Relaxed structures from a DFT study of the aqueous equilibrium [SiF3(OH)(H2O)2] ⇌ [SiF3(OH)2]⁻ + H2O + H⁺

They can include metastable forms and fragments. Learned potentials proposed many of the starting structures.

A dissolved species (3 F, 1 H, 1 O and 1 Si atoms, singlet), relaxed in B3LYP-D4 in a continuum of water:
6
pbc="F F F"
Si 0.213 -0.146 0.235
F -0.162 -0.667 1.681
F 0.87 -1.355 -0.553
F 1.35 0.948 0.397
O -1.121 0.41 -0.438
H -1.15 0.81 -1.323

A dissolved species (3 F, 5 H, 3 O and 1 Si atoms, singlet), relaxed in B3LYP-D4 in a continuum of water:
12
pbc="F F F"
Si 0.105 0.141 -0.153
F 0.784 -1.263 0.482
F 1.55 0.447 -0.946
F -0.581 1.456 -0.918
O -0.466 -0.918 -1.643
O 0.816 1.23 1.24
O -1.324 -0.068 0.744
H -1.321 -0.679 -2.044
H 0.443 1.108 2.13
H -1.319 -0.861 1.297
H 1.784 1.291 1.322
H -0.471 -1.883 -1.511

A dissolved species (3 F, 3 H, 2 O and 1 Si atoms, singlet), relaxed in B3LYP-D4 in a continuum of water:
9
pbc="F F F"
Si -0.382 0.426 0.54
F -1.203 -0.876 1.011
F -1.19 1.485 1.487
F 1.043 0.614 1.263
O -0.697 1.176 -0.865
O 0.61 -1.001 -0.6
H -0.415 0.769 -1.698
H 1.465 -0.745 -0.991
H 0.769 -1.848 -0.147

A dissolved species (3 F, 5 H, 3 O and 1 Si atoms, singlet), relaxed in B3LYP-D4 in a continuum of water:
12
pbc="F F F"
Si 0.426 0.232 -0.468
F 1.028 1.775 -0.307
F -0.738 0.684 -1.574
F 1.498 -0.237 -1.647
O -0.441 -1.486 -0.563
O 1.232 -0.439 0.86
O -1.017 0.694 0.831
H 2.013 0.062 1.133
H -1.595 1.439 0.591
H -0.705 0.851 1.739
H -0.317 -2.072 0.205
H -1.384 -1.503 -0.801

A dissolved species (3 F, 3 H, 2 O and 1 Si atoms, singlet), relaxed in B3LYP-D4 in a continuum of water:
9
pbc="F F F"
Si -0.615 0.222 -0.499
F -0.796 -1.279 -1.048
F -1.548 0.658 0.736
F -1.532 0.93 -1.652
O 0.748 1.046 -0.822
O 0.388 -0.786 1.017
H 0.682 -0.282 1.796
H 1.545 0.862 -0.303
H 1.128 -1.371 0.774

A dissolved species (3 F, 5 H, 3 O and 1 Si atoms, singlet), relaxed in B3LYP-D4 in a continuum of water:
12
pbc="F F F"
Si -0.446 -0.351 0.28
F -0.324 1.046 1.183
F -0.131 -1.611 -0.747
F -0.855 -1.301 1.576
O 0.417 0.745 -1.149
O -1.98 -0.063 -0.351
O 1.436 -0.618 0.829
H 0.273 1.705 -1.072
H 0.161 0.499 -2.055
H 2.064 -0.848 0.122
H -2.449 0.678 0.057
H 1.834 0.119 1.326

A dissolved species with 12 outer waters (3 F, 25 H, 13 O and 1 Si atoms, singlet), relaxed in B3LYP-D4 in a continuum of water:
42
pbc="F F F"
Si -1.479 2.198 1.826
F -2.497 1.531 2.849
F -1.372 3.722 2.271
F -2.197 2.209 0.408
O -0.091 1.443 1.832
H 0.464 1.252 0.953
O 2.53 -2.171 2.097
H 1.97 -2.83 1.603
H 3.184 -2.689 2.59
O 0.834 -3.693 0.636
H 0.925 -3.254 -0.24
H -0.003 -3.343 1.019
O -0.634 -0.36 -1.725
H -1.398 -0.612 -1.147
H -1.001 0.199 -2.456
O 3.108 -0.798 -0.26
H 3.033 -1.246 0.613
H 2.601 -1.382 -0.867
O 1.133 1.034 -0.294
H 1.927 0.434 -0.228
H 0.473 0.533 -0.855
O 0.75 3.718 -0.792
H 1.03 2.78 -0.683
H 1.515 4.172 -1.177
O -1.627 1.293 -3.65
H -1.081 1.312 -4.451
H -1.54 2.198 -3.254
O -2.655 -1.157 -0.084
H -2.234 -1.596 0.696
H -3.212 -0.455 0.283
O 1.263 -2.301 -1.747
H 0.543 -1.632 -1.869
H 1.355 -2.758 -2.596
O 0.358 -0.924 3.313
H 0.262 -0.062 2.857
H 1.197 -1.306 2.966
O -1.35 -2.481 1.913
H -0.782 -1.906 2.495
H -1.892 -3.014 2.514
O -1.442 3.729 -2.436
H -1.332 4.459 -3.063
H -0.635 3.756 -1.862

A dissolved species with 12 outer waters (3 F, 27 H, 14 O and 1 Si atoms, singlet), relaxed in B3LYP-D4 in a continuum of water:
45
pbc="F F F"
Si 1.085 -1.402 2.318
F 0.87 -3.015 2.264
F 0.274 -1.313 3.774
F 2.427 -0.756 2.996
O 0.027 -0.39 1.572
O 2.121 -1.637 0.809
H 0.174 -0.111 0.618
H 2.534 -0.83 0.367
H 1.771 -2.25 0.067
O -0.712 -1.717 -2.197
H -0.931 -1.336 -3.081
H -1.584 -1.777 -1.73
O 3.039 0.452 -0.473
H 3.298 1.263 0.051
H 3.768 0.277 -1.088
O 0.303 0.455 -0.903
H 1.28 0.521 -0.976
H 0.02 -0.33 -1.436
O 2.377 2.184 3.34
H 1.412 2.249 3.136
H 2.528 1.231 3.461
O -2.109 1.806 -0.491
H -2.431 1.203 0.213
H -1.197 1.484 -0.661
O 3.661 2.61 0.978
H 3.301 3.419 0.584
H 3.186 2.509 1.845
O -3.2 -1.651 -1.032
H -3.464 -0.9 -1.606
H -3.081 -1.239 -0.147
O -1.645 -0.385 -4.426
H -1.042 0.3 -4.752
H -2.291 0.095 -3.853
O -3.416 0.685 -2.606
H -4.202 1.195 -2.852
H -2.975 1.193 -1.874
O -2.709 -0.272 1.341
H -1.767 -0.398 1.598
H -3.218 -0.273 2.165
O 1.234 -3.18 -1.049
H 1.923 -3.424 -1.685
H 0.547 -2.689 -1.569
O -0.316 2.153 2.706
H -0.288 1.256 2.308
H -0.58 2.736 1.978

A dissolved species with 12 outer waters (3 F, 29 H, 15 O and 1 Si atoms, singlet), relaxed in B3LYP-D4 in a continuum of water:
48
pbc="F F F"
Si -0.315 -1.434 0.034
F -0.477 0.103 0.778
F 0.016 -2.894 -0.727
F -0.742 -2.21 1.48
O 0.366 -0.616 -1.451
O -1.926 -1.362 -0.585
O 1.436 -1.437 0.675
H 0.213 0.369 -1.581
H 0.188 -1.068 -2.344
H 2.077 -0.762 0.269
H -2.631 -1.282 0.099
H 1.508 -1.346 1.677
O -2.489 -2.804 -2.783
H -2.362 -2.309 -1.928
H -3.307 -2.45 -3.164
O -2.61 0.823 -2.107
H -2.365 0.016 -1.585
H -2.87 0.488 -2.979
O 2.782 2.452 1.433
H 1.85 2.673 1.181
H 3.297 3.262 1.296
O -2.147 -1 3.476
H -1.81 -0.109 3.655
H -1.508 -1.389 2.843
O -0.162 -1.768 -3.716
H -1.053 -2.161 -3.521
H -0.315 -1.108 -4.41
O 1.632 -1.21 3.287
H 2.052 -0.34 3.52
H 0.74 -1.174 3.666
O 2.881 1.139 3.83
H 2.847 1.684 3.005
H 2.444 1.676 4.508
O -3.928 -1.041 1.323
H -4.354 -0.182 1.183
H -3.405 -0.935 2.152
O 3.163 0.286 -0.252
H 3.107 1.073 0.339
H 2.963 0.638 -1.151
O -0.117 1.918 -1.988
H -0.075 2.387 -1.125
H -1.07 1.684 -2.124
O 0.183 2.705 0.663
H -0.117 1.788 0.842
H -0.428 3.285 1.142
O 2.579 1.454 -2.727
H 2.633 0.833 -3.47
H 1.624 1.652 -2.636

A dissolved species with 12 outer waters (3 F, 29 H, 15 O and 1 Si atoms, singlet), relaxed in B3LYP-D4 in a continuum of water:
48
pbc="F F F"
Si 0.765 -0.827 0.206
F 2.027 -0.305 1.188
F 0.425 -2.076 1.32
F 1.829 -1.814 -0.686
O -0.579 -1.189 -0.77
O 1.182 0.591 -0.898
O -0.341 0.325 1.22
H -1.302 -1.69 -0.332
H 0.458 1.001 -1.473
H 1.679 1.364 -0.459
H 0.097 1.062 1.742
H -1.12 0.713 0.727
O 1.121 -1.782 3.95
H 0.332 -2.028 4.456
H 0.86 -1.88 3.009
O -0.691 1.675 -2.369
H -0.862 0.872 -2.912
H -1.391 1.666 -1.677
O -2.372 1.379 -0.17
H -3.072 0.739 -0.464
H -2.843 2.127 0.227
O -2.796 -2.457 0.282
H -3.397 -1.785 -0.119
H -2.878 -2.331 1.239
O 0.874 2.238 2.578
H 0.311 2.917 2.98
H 1.307 1.75 3.333
O -0.898 -0.911 -3.36
H -0.803 -1.062 -2.375
H -0.046 -1.249 -3.706
O -4.148 -0.477 -1.063
H -3.998 -0.691 -2.024
H -5.097 -0.309 -0.969
O -3.586 -1.073 -3.647
H -2.596 -1.103 -3.657
H -3.869 -1.971 -3.876
O 1.745 -1.939 -3.471
H 2.438 -1.347 -3.799
H 1.805 -1.876 -2.495
O 2.353 2.605 0.249
H 1.895 2.593 1.12
H 3.281 2.333 0.443
O 1.97 0.758 4.527
H 1.679 -0.167 4.321
H 2.938 0.733 4.484
O 4.927 1.708 0.71
H 5.507 2.297 1.217
H 4.877 0.898 1.242

A dissolved species (3 F, 2 H, 2 O and 1 Si atoms, charge -1, singlet), relaxed in B3LYP-D4 in a continuum of water:
8
pbc="F F F"
Si -0.181 -0.136 0.216
F -0.332 -1.653 0.844
F -1.427 0.401 1.231
F 1.087 -0.724 -0.8
O 0.872 0.924 0.968
O -1.112 0.256 -1.115
H 1.771 0.882 0.613
H -0.679 0.051 -1.957

A dissolved species (3 F, 2 H, 2 O and 1 Si atoms, charge -1, singlet), relaxed in B3LYP-D4 in a continuum of water:
8
pbc="F F F"
Si -0.093 0.05 -0.204
F -0.766 0.399 -1.667
F -1.287 1.016 0.548
F 1.084 -0.903 -1
O 1.081 1.079 0.396
O -0.626 -1.318 0.596
H 1.978 0.821 0.14
H -1.37 -1.144 1.191

A dissolved species with 12 outer waters (3 F, 26 H, 14 O and 1 Si atoms, charge -1, singlet), relaxed in B3LYP-D4 in a continuum of water:
44
pbc="F F F"
Si -0.108 -1.241 0.933
F -0.114 -2.845 1.341
F -0.476 -0.892 2.562
F 0.275 -1.737 -0.683
O 1.311 -0.391 1.045
O -1.529 -0.548 0.429
H 1.691 -0.121 0.173
H -1.585 -0.359 -0.537
O -0.305 3.18 1.673
H -0.547 4.098 1.866
H -0.853 2.618 2.287
O -0.58 -3.895 3.927
H -0.419 -3.501 3.049
H -0.487 -4.849 3.784
O -1.552 0.371 -2.142
H -2.316 0.449 -2.731
H -0.769 0.166 -2.723
O -1.657 1.502 3.308
H -2.49 1.305 2.82
H -1.135 0.686 3.17
O -0.063 2.489 -1.009
H -0.745 1.849 -1.302
H -0.247 2.689 -0.063
O 0.729 -0.035 -3.555
H 0.867 -0.98 -3.802
H 1.392 0.167 -2.863
O 4 2.245 0.307
H 4.091 3.184 0.085
H 3.352 2.218 1.058
O 2.117 1.919 2.288
H 1.804 1.043 1.959
H 1.349 2.507 2.112
O -3.684 0.571 1.658
H -2.932 0.143 1.177
H -4.044 1.22 1.035
O 2.138 0.871 -1.251
H 2.898 1.356 -0.854
H 1.375 1.497 -1.151
O 0.97 -2.702 -4.264
H 0.345 -3.127 -3.627
H 0.585 -2.858 -5.139
O -0.653 -3.702 -2.276
H -0.398 -3.009 -1.628
H -1.596 -3.55 -2.445
